Relaxed structures: P63/mmc WB2(10-12) on P4/nmm NaMgAs(001)

2 cells of WB2(10-12) on 5 of NaMgAs(001), with [1-210] along [110]; the film is strained by +3.8% and +2.7% in the plane and −1.6% along its normal. The learned potential PET-MAD placed the film on the substrate, for up to three pairs of terminations. DFT then relaxed up to 6 Å on each side of the interface, with the rest of the substrate held and the rest of the film rigid, and the same atoms of each slab alone.

The interface (30 As, 80 B, 30 Mg, 30 Na and 40 W atoms), relaxed in r2SCAN+rVV10:
210
Lattice="4.3654 4.3654 0 -13.0961 8.7307 0 0 0 46.08" pbc="T T F"
Na -0.007 2.186 7.019
Na -8.737 6.552 7.019
Na -4.372 6.552 7.019
Na -0.007 6.552 7.019
Na -8.737 10.917 7.019
As -2.193 4.369 7.939
As 2.172 4.369 7.939
As -10.924 8.734 7.939
As -6.559 8.734 7.939
As -2.193 8.734 7.939
Mg -2.192 2.184 9.499
Mg 2.173 2.184 9.499
Mg -4.378 4.365 9.497
Mg -0.012 4.365 9.497
Mg 4.353 4.365 9.497
Mg -6.558 6.549 9.499
Mg -2.192 6.549 9.499
Mg -8.743 8.73 9.497
Mg -4.378 8.73 9.497
Mg -6.558 10.915 9.499
As -0.008 2.185 11.027
As -8.738 6.55 11.027
As -4.373 6.55 11.027
As -0.008 6.55 11.027
As -8.738 10.916 11.027
Na -6.548 4.365 12.041
Na -2.183 4.365 12.041
Na 2.183 4.365 12.041
Na -10.913 8.731 12.041
Na -6.548 8.731 12.041
Na 0 2.183 13.95
Na -8.731 6.548 13.95
Na -4.365 6.548 13.95
Na 0 6.548 13.95
Na -8.731 10.913 13.95
As -6.548 4.365 14.995
As -2.183 4.365 14.995
As 2.183 4.365 14.995
As -10.913 8.731 14.995
As -6.548 8.731 14.995
Mg 0 0 16.538
Mg -2.183 2.183 16.538
Mg 2.183 2.183 16.538
Mg -4.365 4.365 16.538
Mg 0 4.365 16.538
Mg -6.548 6.548 16.538
Mg -2.183 6.548 16.538
Mg -8.731 8.731 16.538
Mg -4.365 8.731 16.538
Mg -6.548 10.913 16.538
As 0 2.183 18.081
As -8.731 6.548 18.081
As -4.365 6.548 18.081
As 0 6.548 18.081
As -8.731 10.913 18.081
Na -6.548 4.365 19.125
Na -2.183 4.365 19.125
Na 2.183 4.365 19.125
Na -10.913 8.731 19.125
Na -6.548 8.731 19.125
Na 0 2.183 21.034
Na -8.731 6.548 21.034
Na -4.365 6.548 21.034
Na 0 6.548 21.034
Na -8.731 10.913 21.034
As 2.159 4.352 22.023
As -10.933 8.721 21.997
As -2.273 4.403 22.105
As -6.485 8.669 22.083
As -6.539 4.359 22.158
Mg -2.186 2.166 23.547
Mg -8.747 8.736 23.527
Mg -6.565 10.922 23.532
Mg -0.041 4.325 23.569
Mg -2.161 6.545 23.648
Mg -10.927 10.878 23.551
Mg -8.735 13.078 23.572
Mg -6.596 6.54 23.701
Mg -4.352 8.758 23.724
Mg -4.407 4.348 23.786
As 0.092 6.44 25.048
As -8.785 10.934 25.011
As -8.759 6.58 25.132
As -0.002 2.137 25.187
As -4.5 6.609 25.434
Na 2.063 4.272 25.91
Na -6.892 9.151 26.025
Na -10.82 8.735 26.324
Na -2.316 3.674 26.628
Na -1.939 6.846 26.72
W -5.027 7.401 27.907
W -7.262 5.28 27.974
B -7.354 7.546 28.046
B -5.167 9.722 28.041
B -8.854 6.861 28.473
B -12.657 8.465 28.509
B -10.464 10.668 28.498
W 0.288 2.077 28.615
B -6.584 8.959 28.608
B 0.158 4.405 28.735
B -1.382 8.159 28.727
B -2.027 2.193 28.78
W 2.493 4.246 28.779
B -3.539 5.918 28.77
B -5.216 5.418 29.043
B -3.033 7.608 29.041
W -8.886 9.071 29.161
B -11.245 9.253 29.206
W -6.7 11.261 29.162
B -9.037 11.406 29.171
B -1.27 3.643 29.384
B 0.884 5.843 29.37
W -3.653 3.846 29.819
W -1.472 6.02 29.82
W -6.725 6.928 30.227
W -4.548 9.099 30.228
B -9.097 7.105 30.41
B -6.919 9.293 30.423
B 0.918 1.455 30.696
B 3.093 3.643 30.75
B -5.221 5.413 30.95
B -3.035 7.593 30.948
W -1.483 1.684 30.991
W 0.69 3.854 30.986
B -1.683 4.057 31.132
B 0.494 6.242 31.132
B -8.255 8.442 31.202
B -6.067 10.627 31.204
B -6.94 4.95 31.494
B -4.761 7.135 31.492
W -10.679 8.687 31.478
W -8.485 10.856 31.501
B 0.047 0.151 31.723
B 2.22 2.325 31.721
B -3.014 3.208 31.971
B -0.831 5.386 31.973
W -3.252 5.62 32.228
W -1.068 7.805 32.218
W -8.471 6.477 32.586
W -6.288 8.658 32.601
B -8.693 8.883 32.83
B -6.508 11.066 32.83
B -0.843 1.029 33.108
B 1.339 3.212 33.108
B -6.956 4.961 33.328
B -4.774 7.144 33.328
W -1.039 3.418 33.358
W 1.144 5.601 33.358
B -3.468 3.658 33.607
B -1.285 5.841 33.607
B -10.009 8.018 33.619
B -7.826 10.2 33.619
B -6.521 6.707 33.893
B -4.339 8.889 33.893
W -10.253 10.441 33.868
W -8.07 12.623 33.868
B 0.463 1.907 34.114
B 2.645 4.089 34.114
B -2.592 4.965 34.405
B -0.409 7.148 34.405
W -5.011 5.199 34.638
W -2.828 7.382 34.638
W -8.04 8.231 34.982
W -5.858 10.414 34.982
B -10.461 8.47 35.239
B -8.278 10.653 35.239
B -0.425 2.797 35.49
B 1.758 4.98 35.49
W -2.798 2.988 35.735
W -0.615 5.171 35.735
B -6.528 6.715 35.726
B -4.346 8.898 35.726
B -3.035 5.408 36.01
B -0.852 7.591 36.01
B -9.601 9.793 36.067
B -7.418 11.976 36.067
W 1.101 1.274 36.24
W 3.284 3.456 36.24
B -8.256 6.26 36.27
B -6.073 8.443 36.27
B -1.278 1.466 36.452
B 0.905 3.649 36.452
B -4.349 4.54 36.809
B -2.167 6.723 36.809
W -6.743 4.749 36.997
W -4.56 6.932 36.997
W -9.8 7.81 37.367
W -7.617 9.993 37.367
B -9.978 10.168 37.838
B -7.795 12.35 37.838
B -2.203 2.394 38.066
B -0.021 4.577 38.066
W -2.357 4.732 38.056
W -0.174 6.915 38.056
B -8.284 6.291 38.199
B -6.101 8.474 38.199
B -7.711 7.901 38.414
B -5.529 10.083 38.414
W -0.634 0.828 38.474
W 1.548 3.01 38.474
B -11.412 9.42 38.453
B -9.23 11.602 38.453
B -0.761 3.133 38.671
B -4.621 4.812 38.677
B 1.422 5.316 38.671
B -2.439 6.994 38.677
B -6.104 4.112 39.176
B -3.921 6.295 39.176
W -6.196 6.385 39.177
W -4.013 8.568 39.177

The strained slab of P63/mmc WB2(10-12) alone (80 B and 40 W atoms), relaxed in r2SCAN+rVV10:
120
Lattice="4.3654 4.3654 0 -13.0961 8.7307 0 0 0 25.6" pbc="T T F"
B -7.384 7.549 7.18
B -5.202 9.732 7.18
W -7.261 5.242 7.303
W -5.079 7.424 7.303
B -8.897 6.88 7.523
B -6.715 9.062 7.523
B -12.675 8.476 7.694
B -10.492 10.659 7.694
W 0.293 2.056 7.901
B -2.024 2.19 7.928
W 2.475 4.239 7.901
B 0.159 4.373 7.928
B -3.532 5.879 7.949
B -1.349 8.062 7.949
B -5.146 5.311 8.131
B -2.963 7.493 8.131
W -8.884 9.053 8.32
B -11.239 9.221 8.339
W -6.701 11.236 8.32
B -9.056 11.404 8.339
B -1.295 3.645 8.511
B 0.887 5.828 8.511
W -3.627 3.794 9.016
W -1.444 5.976 9.016
W -6.734 6.906 9.434
W -4.552 9.089 9.434
B -9.116 7.1 9.587
B -6.933 9.283 9.587
B 0.914 1.436 9.911
B 3.097 3.618 9.911
B -5.205 5.372 10.15
B -3.022 7.554 10.15
W -1.483 1.649 10.187
W 0.7 3.832 10.187
B -1.666 4.016 10.323
B 0.517 6.199 10.323
B -8.264 8.431 10.37
B -6.081 10.614 10.37
B -6.932 4.916 10.671
B -4.749 7.099 10.671
W -10.672 8.655 10.684
W -8.49 10.838 10.684
B 0.044 0.122 10.91
B 2.227 2.305 10.91
B -3.002 3.17 11.164
B -0.819 5.353 11.164
W -3.247 5.594 11.412
W -1.064 7.776 11.412
W -8.471 6.452 11.778
W -6.288 8.634 11.778
B -8.692 8.859 12.015
B -6.509 11.041 12.015
B -0.84 1.001 12.295
B 1.343 3.184 12.295
W -1.035 3.39 12.545
B -6.953 4.933 12.515
W 1.148 5.573 12.545
B -4.77 7.116 12.515
B -3.464 3.63 12.794
B -1.281 5.813 12.794
B -10.005 7.989 12.806
B -7.822 10.172 12.806
B -6.518 6.679 13.08
B -4.335 8.861 13.08
W -10.249 10.412 13.055
W -8.066 12.595 13.055
B 0.466 1.879 13.3
B 2.649 4.061 13.3
B -2.588 4.937 13.592
B -0.405 7.12 13.592
W -5.007 5.171 13.825
W -2.825 7.354 13.825
W -8.037 8.203 14.169
W -5.854 10.386 14.169
B -10.457 8.442 14.426
B -8.274 10.625 14.426
B -0.421 2.769 14.677
B 1.762 4.952 14.677
W -2.794 2.96 14.922
W -0.611 5.143 14.922
B -6.524 6.687 14.913
B -4.342 8.87 14.913
B -3.031 5.38 15.197
B -0.848 7.562 15.197
B -9.597 9.765 15.254
B -7.414 11.948 15.254
W 1.105 1.246 15.427
W 3.288 3.428 15.427
B -8.252 6.232 15.457
B -6.069 8.415 15.457
B -1.274 1.438 15.639
B 0.909 3.621 15.639
B -4.345 4.512 15.996
B -2.163 6.695 15.996
W -6.739 4.721 16.184
W -4.556 6.904 16.184
W -9.796 7.782 16.554
W -7.613 9.965 16.554
B -9.974 10.139 17.025
B -7.791 12.322 17.025
W -2.353 4.704 17.243
W -0.17 6.887 17.243
B -2.199 2.366 17.252
B -0.017 4.549 17.252
B -8.28 6.263 17.386
B -6.098 8.446 17.386
B -7.707 7.873 17.601
B -11.408 9.392 17.64
B -5.525 10.055 17.601
B -9.226 11.574 17.64
W -0.63 0.799 17.661
W 1.552 2.982 17.661
B -0.757 3.105 17.858
B -4.618 4.783 17.864
B 1.426 5.288 17.858
B -2.435 6.966 17.864
B -6.1 4.084 18.363
B -3.917 6.266 18.363
W -6.192 6.357 18.364
W -4.01 8.54 18.364
